Relaxed surfaces of EuCo2As2 (I4/mmm)

Miller indices refer to the conventional cell with roughly a = 4.0 Å, c = 10.4 Å. A slab's termination, or an adsorbate's site, needn't be the most stable one. Unless it was free, the lattice is the bulk crystal's, which may come from another functional.

A (001) slab (4 As, 4 Co and 2 Eu atoms, net moment 16.4 μB), relaxed in RPBE with the first 6 atoms held:
10
Lattice="4.0256 0 0 0 4.0256 0 0 0 24.8867" pbc="T T F"
Eu 0 0 6.792
As 2.013 2.013 7.925
Co 2.013 0 9.22
Co 0 2.013 9.22
As 0 0 10.427
Eu 2.013 2.013 11.96
As 0 0 13.542
Co 2.013 0 14.737
Co 0 2.013 14.737
As 2.013 2.013 15.94

A (001) slab with H added as an adsorbate (8 As, 8 Co, 4 Eu and 1 H atoms, net moment 32.3 μB), relaxed in RPBE with the first 12 atoms held:
21
Lattice="4.0256 4.0256 0 -4.0256 4.0256 0 0 0 24.8867" pbc="T T F"
As -2.013 2.013 6.493
As 2.013 2.013 6.493
Co 0 2.013 7.696
Co -2.013 4.026 7.696
Co 2.013 4.026 7.696
Co 0 6.038 7.696
As 0 0 8.894
As 0 4.026 8.894
Eu -2.013 2.013 10.427
Eu 2.013 2.013 10.427
As 0 0 11.96
As 0 4.026 11.96
Co -2.013 4.026 13.127
Co 0 2.013 13.159
Co 2.013 4.026 13.187
Co 0 6.038 13.159
As -2.013 2.063 14.446
As -2.013 5.989 14.446
Eu 0.128 4.026 15.68
Eu 3.898 4.026 15.68
H 2.013 4.026 17.088

A (001) slab with N added as an adsorbate (8 As, 8 Co, 4 Eu and 1 N atoms, net moment 31.9 μB), relaxed in RPBE with the first 12 atoms held:
21
Lattice="4.0256 4.0256 0 -4.0256 4.0256 0 0 0 24.8867" pbc="T T F"
As -2.013 2.013 6.493
As 2.013 2.013 6.493
Co 0 2.013 7.696
Co -2.013 4.026 7.696
Co 2.013 4.026 7.696
Co 0 6.038 7.696
As 0 0 8.894
As 0 4.026 8.894
Eu -2.013 2.013 10.427
Eu 2.013 2.013 10.427
As 0 0 11.96
As 0 4.026 11.96
Co 0.052 2.013 13.13
Co 2.015 3.988 13.164
Co -2.011 4.063 13.164
Co -0.027 6.038 13.184
As -2.01 2.013 14.315
As -2.006 6.038 14.526
Eu -0.077 0.087 15.711
Eu -0.077 3.939 15.711
N -1.657 2.013 16.157
